Relaxed structures from a DFT study of randomly placed Si atoms on Zr sites in ZrSi (Cmcm); 6.2 per 100 lattice sites, or 12% of the Zr sites

They can include metastable forms, forms that only their symmetry keeps from distorting, and reference structures, such as a clean host or a free molecule. Many lattices were held, and may come from another functional. Learned potentials proposed many of the starting structures, and made any amorphous part.

A periodic cell (108 Si and 84 Zr atoms), relaxed in PBEsol with the lattice free:
192
Lattice="12.9982 -5.011 0.0005 -0.0134 -0.0344 -14.9364 5.5249 14.9111 0.0399" pbc="T T T"
Si 7.408 8.004 -14.478
Si 3.626 7.957 -14.349
Si 5.793 10.816 -14.135
Si 11.129 -4.263 -14
Zr 7.395 -1.526 -13.999
Zr 11.132 -1.53 -14.019
Si 5.559 0.7 -14.008
Si 9.355 0.69 -13.953
Si 1.829 0.785 -13.963
Zr 5.583 3.434 -14.018
Zr 9.323 3.408 -13.966
Zr 12.897 3.437 -13.955
Zr 1.854 3.481 -13.993
Si 3.82 5.593 -13.969
Si 7.502 5.605 -13.958
Si 11.021 5.74 -13.98
Si 14.812 5.705 -14.03
Zr 14.787 8.433 -13.967
Si 12.92 10.639 -13.958
Si 9.042 10.742 -14.006
Zr 9.187 13.44 -13.962
Zr 5.527 13.476 -13.973
Si 12.908 0.712 -13.936
Zr 11.055 8.425 -13.898
Si 14.941 4.148 -12.271
Zr 14.957 1.402 -12.186
Zr 16.722 6.352 -12.245
Si 5.632 9.318 -12.249
Zr 9.261 -3.589 -12.146
Zr 12.979 -3.595 -12.107
Si 9.291 -0.862 -12.145
Si 12.987 -0.865 -12.139
Si 5.535 -0.842 -12.131
Zr 7.402 1.349 -12.138
Zr 3.705 1.367 -12.125
Si 11.142 2.037 -12.054
Si 3.759 4.061 -12.139
Si 7.431 4.07 -12.129
Si 11.085 4.358 -12.128
Zr 13.032 6.351 -12.112
Si 12.95 9.098 -12.083
Si 16.659 9.087 -12.095
Si 9.138 9.298 -12.132
Zr 11.078 11.349 -12.097
Si 7.347 14.11 -12.056
Zr 7.37 11.404 -11.965
Si 9.227 6.97 -11.87
Si 4.914 7.501 -10.944
Si 12.927 0.731 -10.363
Si 7.469 5.699 -10.359
Si 11.092 -4.225 -10.257
Zr 7.415 -1.488 -10.295
Si 9.366 0.716 -10.319
Zr 5.583 3.423 -10.259
Zr 1.856 3.466 -10.284
Zr 9.32 3.47 -10.294
Zr 12.982 3.487 -10.312
Si 3.745 5.566 -10.283
Si 14.972 5.671 -10.286
Si 11.047 5.781 -10.284
Zr 11.127 -1.482 -10.242
Si 1.842 0.73 -10.235
Si 5.564 0.7 -10.25
Si 15.881 3.239 -10.246
Zr 7.433 8.49 -10.23
Zr 11.074 8.484 -10.24
Zr 14.828 8.45 -10.225
Si 5.361 10.67 -10.175
Si 9.268 10.718 -10.176
Si 12.946 10.682 -10.23
Zr 5.449 13.428 -10.173
Zr 9.226 13.453 -10.173
Zr 13.037 6.336 -8.471
Si 5.402 9.049 -8.46
Zr 12.973 -3.551 -8.402
Zr 9.241 -3.532 -8.375
Si 9.17 -0.794 -8.353
Si 13.02 -0.797 -8.412
Zr 3.708 1.395 -8.385
Zr 7.462 1.406 -8.408
Zr 11.157 1.379 -8.417
Zr 14.839 1.367 -8.446
Si 3.706 4.108 -8.392
Si 7.447 4.159 -8.419
Si 11.152 4.165 -8.412
Zr 5.585 6.331 -8.449
Zr 9.272 6.36 -8.369
Si 12.954 9.078 -8.394
Si 5.668 -0.822 -8.339
Si 14.869 4.189 -8.301
Si 16.333 6.831 -8.296
Si 9.273 9.125 -8.339
Si 16.697 9.215 -8.293
Zr 7.373 11.337 -8.335
Zr 11.142 11.371 -8.316
Si 7.274 14.087 -8.303
Zr 11.145 -1.479 -6.558
Si 3.703 5.696 -6.553
Si 5.456 10.504 -6.578
Si 11.12 -4.205 -6.498
Si 1.819 0.749 -6.538
Si 5.588 0.741 -6.532
Si 12.93 0.721 -6.492
Si 9.38 0.763 -6.474
Zr 12.955 3.445 -6.493
Zr 1.856 3.484 -6.53
Zr 5.564 3.469 -6.544
Zr 9.32 3.491 -6.531
Si 7.418 5.69 -6.533
Si 11.235 5.743 -6.539
Zr 7.404 8.435 -6.517
Zr 11.149 8.436 -6.47
Zr 14.771 8.403 -6.477
Si 12.963 10.556 -6.514
Si 9.26 10.678 -6.492
Zr 9.21 13.433 -6.493
Si 7.467 -2 -6.438
Si 14.71 5.71 -6.362
Zr 3.691 8.419 -6.447
Si 5.676 12.847 -6.414
Zr 12.991 -3.589 -4.659
Zr 9.23 -3.547 -4.673
Si 12.977 -0.858 -4.671
Si 5.597 -0.827 -4.69
Si 9.2 -0.84 -4.722
Zr 14.875 1.346 -4.66
Zr 3.7 1.393 -4.681
Zr 7.408 1.389 -4.651
Si 11.069 1.999 -4.739
Si 3.715 4.136 -4.673
Si 7.429 4.119 -4.681
Si 11.166 4.331 -4.673
Zr 5.563 6.348 -4.667
Zr 9.265 6.383 -4.67
Si 16.793 9.057 -4.692
Zr 7.371 11.3 -4.675
Si 7.256 14.062 -4.673
Si 14.827 4.074 -4.612
Zr 16.774 6.307 -4.621
Si 12.973 6.927 -4.619
Si 5.57 9.102 -4.616
Si 9.259 9.125 -4.625
Si 12.956 9.259 -4.582
Zr 11.109 11.361 -4.631
Si 9.391 0.707 -2.862
Si 11.109 -4.282 -2.825
Zr 7.405 -1.475 -2.785
Zr 11.122 -1.515 -2.799
Si 5.542 0.712 -2.798
Si 12.909 0.706 -2.848
Si 1.851 0.763 -2.83
Zr 12.941 3.432 -2.794
Zr 1.852 3.493 -2.81
Zr 5.571 3.459 -2.798
Zr 9.315 3.451 -2.838
Si 3.705 5.687 -2.801
Si 7.427 5.652 -2.819
Si 11.223 5.74 -2.82
Si 14.75 5.675 -2.837
Zr 14.793 8.429 -2.793
Zr 11.113 8.462 -2.76
Zr 3.715 8.443 -2.747
Zr 7.397 8.41 -2.748
Si 5.658 10.633 -2.693
Si 9.151 10.664 -2.731
Si 12.933 10.718 -2.707
Zr 5.548 13.413 -2.689
Zr 9.159 13.409 -2.749
Zr 9.288 6.339 -0.993
Zr 9.277 -3.567 -0.924
Zr 12.981 -3.554 -0.946
Si 5.543 -0.836 -0.931
Si 9.268 -0.808 -0.929
Si 13.011 -0.807 -0.932
Si 1.844 -0.622 -0.908
Zr 14.843 1.341 -0.923
Zr 3.706 1.426 -0.927
Zr 7.455 1.369 -0.949
Zr 11.14 1.367 -0.929
Si 3.708 4.138 -0.938
Si 7.469 4.119 -0.93
Si 14.844 4.108 -0.887
Si 11.123 4.162 -0.924
Zr 5.574 6.325 -0.944
Zr 16.656 6.325 -0.924
Zr 12.966 6.358 -0.891
Si 12.932 9.107 -0.877
Si 16.642 9.096 -0.9
Zr 11.062 11.338 -0.861
Si 7.364 11.945 -0.868
Si 5.528 9.089 -0.783
Si 9.197 9.112 -0.849

A periodic cell (108 Si and 84 Zr atoms), relaxed in PBEsol with the lattice free:
192
Lattice="-1.7888 14.9388 -0.0341 -0.0183 0.0305 -14.9102 -14.8074 -0.0613 -0.0192" pbc="T T T"
Si -11.233 8.158 -14.583
Si -6.629 6.014 -14.193
Si -12.728 10.671 -14.185
Si -1.767 10.732 -14.085
Si -9.35 10.845 -14.11
Si -5.48 10.923 -14.052
Zr -12.891 13.453 -14.095
Si -12.96 0.693 -13.989
Si -1.863 0.789 -13.984
Zr -12.981 3.459 -13.97
Zr -1.871 3.53 -13.953
Si -14.839 5.704 -13.986
Si -3.939 5.784 -13.95
Zr -14.827 8.442 -14.042
Zr -3.738 8.54 -14.014
Zr -7.251 8.619 -14.033
Zr -9.241 13.52 -14.03
Zr -1.743 13.505 -13.984
Zr -5.486 13.583 -14.021
Si -5.677 0.794 -13.923
Zr -9.253 3.484 -13.901
Zr -5.621 3.516 -13.898
Si -11.014 5.717 -13.86
Si -9.139 0.792 -13.846
Si -8.973 6.937 -12.602
Si -12.785 9.056 -12.33
Si -9.279 9.327 -12.305
Si -7.457 4.637 -12.201
Si -1.833 9.185 -12.155
Si -5.489 9.466 -12.183
Zr -14.702 11.309 -12.205
Zr -7.368 11.477 -12.19
Zr -3.614 11.462 -12.169
Si -7.384 14.183 -12.152
Zr -14.814 1.395 -12.123
Zr -11.153 1.393 -12.115
Zr -3.705 1.467 -12.103
Si -7.401 2.275 -12.075
Si -14.828 4.143 -12.115
Si -11.128 4.104 -12.082
Si -3.727 4.217 -12.097
Zr -12.976 6.346 -12.127
Zr -1.874 6.423 -12.105
Si -5.515 7.145 -12.136
Zr -11.125 11.397 -12.113
Si -14.628 14.085 -12.105
Si -11.165 14.109 -12.103
Si -3.63 14.194 -12.14
Zr -10.962 8.426 -10.405
Zr -7.367 8.538 -10.447
Si -12.921 10.398 -10.352
Si -12.946 12.747 -10.358
Si -9.202 0.751 -10.296
Si -5.657 0.794 -10.301
Zr -12.982 3.451 -10.251
Zr -9.216 3.487 -10.287
Zr -5.636 3.55 -10.292
Si -14.802 5.687 -10.254
Si -10.973 5.711 -10.307
Si -3.878 5.794 -10.289
Zr -14.766 8.423 -10.324
Zr -3.745 8.537 -10.302
Si -9.191 10.707 -10.326
Si -1.788 10.743 -10.302
Zr -9.193 13.475 -10.281
Zr -5.5 13.519 -10.288
Zr -1.782 13.492 -10.27
Si -12.954 0.705 -10.246
Si -1.856 0.79 -10.235
Zr -1.869 3.534 -10.234
Si -7.468 5.834 -10.222
Si -5.526 10.803 -10.245
Zr -11.123 11.384 -8.582
Si -1.825 9.163 -8.455
Zr -14.691 11.319 -8.472
Si -14.624 14.073 -8.455
Si -11.189 14.117 -8.496
Zr -14.812 1.373 -8.378
Zr -11.111 1.394 -8.395
Zr -7.417 1.418 -8.378
Zr -3.734 1.446 -8.4
Si -14.812 4.127 -8.383
Si -11.103 4.127 -8.432
Si -7.437 4.174 -8.407
Si -3.745 4.21 -8.402
Zr -12.898 6.355 -8.383
Zr -1.887 6.41 -8.413
Si -12.752 9.067 -8.378
Si -9.192 9.175 -8.404
Si -5.691 9.18 -8.398
Zr -7.422 11.423 -8.414
Zr -3.649 11.41 -8.421
Si -7.352 14.17 -8.421
Si -3.64 14.158 -8.415
Zr -9.286 6.436 -8.259
Zr -5.65 6.443 -8.291
Si -9.265 0.731 -6.561
Zr -14.801 8.419 -6.604
Zr -3.687 8.505 -6.589
Si -5.559 10.739 -6.568
Si -1.784 10.705 -6.596
Zr -9.249 13.477 -6.563
Zr -1.768 13.473 -6.564
Si -12.952 0.649 -6.507
Si -5.56 0.76 -6.516
Si -1.866 0.756 -6.506
Zr -12.951 3.425 -6.522
Zr -9.27 3.448 -6.517
Zr -5.573 3.496 -6.516
Zr -1.87 3.511 -6.522
Si -11.125 5.534 -6.496
Si -7.455 5.54 -6.49
Si -14.819 5.686 -6.538
Si -3.713 5.748 -6.525
Si -7.509 7.875 -6.459
Si -12.765 10.677 -6.545
Si -9.433 10.74 -6.543
Zr -12.877 13.422 -6.468
Zr -5.481 13.483 -6.532
Si -11.128 7.915 -6.296
Si -12.881 9.086 -4.76
Si -9.135 9.105 -4.81
Si -5.679 9.146 -4.774
Zr -11.104 1.394 -4.656
Zr -7.409 1.433 -4.655
Si -14.811 4.106 -4.661
Zr -12.942 6.333 -4.662
Zr -9.237 6.358 -4.651
Zr -5.612 6.404 -4.715
Si -1.855 9.127 -4.727
Zr -14.78 11.274 -4.73
Zr -7.442 11.398 -4.695
Zr -3.637 11.368 -4.726
Si -10.884 11.924 -4.666
Si -7.368 14.137 -4.692
Si -11.026 14.282 -4.676
Zr -14.805 1.352 -4.648
Zr -3.714 1.432 -4.644
Si -11.096 4.099 -4.612
Si -7.429 4.157 -4.591
Si -3.72 4.19 -4.649
Zr -1.883 6.389 -4.64
Si -14.813 14.034 -4.596
Si -3.577 14.125 -4.639
Si -1.842 12.912 -3.147
Zr -14.783 8.373 -2.893
Zr -11.026 8.401 -2.859
Zr -3.749 8.484 -2.858
Si -12.623 10.649 -2.946
Si -5.522 10.766 -2.918
Si -12.931 0.746 -2.793
Si -9.262 0.818 -2.781
Si -5.561 0.764 -2.789
Si -1.855 0.786 -2.764
Zr -12.944 3.47 -2.775
Zr -5.572 3.509 -2.769
Zr -1.867 3.516 -2.775
Si -14.823 5.669 -2.793
Si -11.074 5.681 -2.76
Si -1.703 10.568 -2.809
Si -9.44 10.668 -2.833
Zr -12.782 13.365 -2.812
Zr -9.246 13.46 -2.807
Zr -5.518 13.496 -2.824
Zr -9.254 3.515 -2.737
Si -3.832 5.731 -2.746
Si -7.324 5.778 -2.699
Zr -7.362 8.538 -2.725
Si -5.454 7.097 -1.125
Si -12.963 9.114 -1.051
Zr -3.607 11.448 -1.064
Si -10.961 11.957 -1.059
Si -14.832 14.116 -1.068
Si -1.836 9.071 -0.983
Si -5.472 9.426 -0.98
Zr -7.358 11.44 -1.007
Si -7.343 14.174 -0.952
Si -3.53 14.154 -1.014
Zr -14.79 1.392 -0.928
Zr -11.082 1.423 -0.883
Zr -3.734 1.437 -0.898
Zr -7.406 1.461 -0.939
Si -14.815 4.116 -0.93
Si -11.096 4.16 -0.866
Si -7.425 4.236 -0.85
Si -3.728 4.17 -0.891
Zr -12.937 6.333 -0.917
Zr -1.906 6.361 -0.899
Si -9.278 9.172 -0.896
Si -11.034 14.316 -0.933
Zr -9.235 6.425 -0.818
Si -14.68 11.697 -0.44

A periodic cell (96 Si and 96 Zr atoms), relaxed in PBEsol with the lattice free:
192
Lattice="13.0736 -4.9428 -0.0001 0 -0.0004 -14.965 5.6007 14.8223 0.0004" pbc="T T T"
Si 11.206 -4.163 -14.03
Zr 7.47 -1.436 -14.03
Zr 11.205 -1.436 -14.03
Si 1.867 0.779 -14.03
Si 5.602 0.779 -14.03
Si 9.338 0.778 -14.03
Si 13.073 0.777 -14.03
Zr 1.867 3.506 -14.029
Zr 5.602 3.505 -14.029
Zr 9.337 3.505 -14.029
Zr 13.072 3.504 -14.029
Si 3.734 5.72 -14.03
Si 7.469 5.719 -14.03
Si 11.205 5.719 -14.03
Si 14.94 5.718 -14.029
Zr 3.734 8.447 -14.029
Zr 7.469 8.446 -14.029
Zr 11.204 8.446 -14.029
Zr 14.939 8.445 -14.029
Si 5.601 10.661 -14.029
Si 9.336 10.66 -14.029
Si 13.071 10.66 -14.029
Zr 5.6 13.387 -14.029
Zr 9.336 13.387 -14.029
Zr 9.338 -3.508 -12.159
Zr 13.074 -3.508 -12.159
Si 5.603 -0.781 -12.159
Si 9.338 -0.781 -12.159
Si 13.073 -0.782 -12.159
Zr 3.735 1.434 -12.159
Zr 7.47 1.433 -12.159
Zr 11.205 1.433 -12.159
Zr 14.94 1.432 -12.159
Si 3.735 4.16 -12.159
Si 7.47 4.16 -12.159
Si 11.205 4.16 -12.159
Si 14.94 4.159 -12.159
Zr 5.602 6.374 -12.159
Zr 9.337 6.374 -12.159
Zr 13.072 6.374 -12.159
Zr 16.807 6.373 -12.159
Si 5.602 9.101 -12.159
Si 9.337 9.101 -12.159
Si 13.072 9.1 -12.159
Si 16.807 9.1 -12.159
Zr 7.469 11.315 -12.159
Zr 11.204 11.315 -12.159
Si 7.468 14.042 -12.159
Si 11.206 -4.163 -10.288
Zr 7.47 -1.436 -10.288
Zr 11.205 -1.436 -10.288
Si 1.867 0.779 -10.288
Si 5.603 0.779 -10.289
Si 9.338 0.778 -10.289
Si 13.073 0.778 -10.288
Zr 1.867 3.506 -10.288
Zr 5.602 3.505 -10.288
Zr 9.337 3.505 -10.288
Zr 13.072 3.505 -10.288
Si 3.734 5.72 -10.288
Si 7.469 5.719 -10.288
Si 11.204 5.719 -10.288
Si 14.94 5.719 -10.288
Zr 3.734 8.447 -10.288
Zr 7.469 8.446 -10.288
Zr 11.204 8.446 -10.288
Zr 14.939 8.445 -10.288
Si 5.601 10.661 -10.288
Si 9.336 10.66 -10.288
Si 13.071 10.66 -10.288
Zr 5.6 13.387 -10.288
Zr 9.336 13.387 -10.288
Zr 9.338 -3.508 -8.418
Zr 13.074 -3.508 -8.418
Si 5.603 -0.781 -8.418
Si 9.338 -0.781 -8.418
Si 13.073 -0.782 -8.418
Zr 3.735 1.434 -8.418
Zr 7.47 1.433 -8.418
Zr 11.205 1.433 -8.418
Zr 14.94 1.432 -8.418
Si 3.735 4.16 -8.418
Si 7.47 4.16 -8.418
Si 11.205 4.159 -8.418
Si 14.94 4.159 -8.418
Zr 5.602 6.374 -8.418
Zr 9.337 6.374 -8.418
Zr 13.072 6.374 -8.418
Zr 16.807 6.373 -8.418
Si 5.602 9.101 -8.417
Si 9.337 9.101 -8.418
Si 13.072 9.1 -8.417
Si 16.807 9.1 -8.417
Zr 7.469 11.315 -8.418
Zr 11.204 11.315 -8.418
Si 7.469 14.042 -8.417
Si 11.206 -4.163 -6.547
Zr 7.47 -1.436 -6.547
Zr 11.205 -1.436 -6.547
Si 1.867 0.779 -6.547
Si 5.603 0.779 -6.547
Si 9.338 0.778 -6.547
Si 13.073 0.778 -6.547
Zr 1.867 3.506 -6.547
Zr 5.602 3.505 -6.547
Zr 9.337 3.505 -6.547
Zr 13.072 3.505 -6.547
Si 3.734 5.72 -6.547
Si 7.469 5.719 -6.547
Si 11.204 5.719 -6.547
Si 14.94 5.719 -6.547
Zr 3.734 8.447 -6.547
Zr 7.469 8.446 -6.547
Zr 11.204 8.446 -6.547
Zr 14.939 8.445 -6.547
Si 5.601 10.661 -6.547
Si 9.336 10.66 -6.547
Si 13.071 10.66 -6.547
Zr 5.6 13.387 -6.547
Zr 9.336 13.387 -6.547
Zr 9.338 -3.508 -4.677
Zr 13.074 -3.508 -4.677
Si 5.603 -0.781 -4.677
Si 9.338 -0.781 -4.676
Si 13.073 -0.782 -4.677
Zr 3.735 1.434 -4.677
Zr 7.47 1.433 -4.677
Zr 11.205 1.433 -4.677
Zr 14.94 1.432 -4.677
Si 3.735 4.16 -4.676
Si 7.47 4.16 -4.676
Si 11.205 4.16 -4.676
Si 14.94 4.159 -4.676
Zr 5.602 6.374 -4.676
Zr 9.337 6.374 -4.676
Zr 13.072 6.374 -4.676
Zr 16.807 6.373 -4.676
Si 5.602 9.101 -4.676
Si 9.337 9.101 -4.676
Si 13.072 9.1 -4.676
Si 16.807 9.1 -4.676
Zr 7.469 11.315 -4.676
Zr 11.204 11.315 -4.676
Si 7.469 14.042 -4.676
Si 11.206 -4.163 -2.806
Zr 7.47 -1.435 -2.806
Zr 11.205 -1.436 -2.806
Si 1.867 0.779 -2.806
Si 5.602 0.779 -2.806
Si 9.338 0.778 -2.806
Si 13.073 0.778 -2.806
Zr 1.867 3.506 -2.806
Zr 5.602 3.506 -2.806
Zr 9.337 3.505 -2.806
Zr 13.072 3.505 -2.806
Si 3.734 5.72 -2.806
Si 7.469 5.72 -2.806
Si 11.204 5.719 -2.806
Si 14.94 5.719 -2.806
Zr 3.734 8.447 -2.806
Zr 7.469 8.446 -2.805
Zr 11.204 8.446 -2.805
Zr 14.939 8.445 -2.806
Si 5.601 10.661 -2.806
Si 9.336 10.66 -2.806
Si 13.071 10.66 -2.806
Zr 5.6 13.388 -2.805
Zr 9.336 13.387 -2.805
Zr 9.338 -3.508 -0.935
Zr 13.074 -3.508 -0.936
Si 5.603 -0.78 -0.935
Si 9.338 -0.781 -0.935
Si 13.073 -0.782 -0.935
Zr 3.735 1.434 -0.935
Zr 7.47 1.433 -0.935
Zr 11.205 1.433 -0.935
Zr 14.94 1.432 -0.935
Si 3.735 4.161 -0.935
Si 7.47 4.16 -0.935
Si 11.205 4.16 -0.935
Si 14.94 4.159 -0.935
Zr 5.602 6.375 -0.935
Zr 9.337 6.374 -0.935
Zr 13.072 6.374 -0.935
Zr 16.807 6.373 -0.935
Si 5.602 9.102 -0.935
Si 9.337 9.101 -0.935
Si 13.072 9.101 -0.935
Si 16.807 9.1 -0.935
Zr 7.469 11.316 -0.935
Zr 11.204 11.315 -0.935
Si 7.468 14.042 -0.935
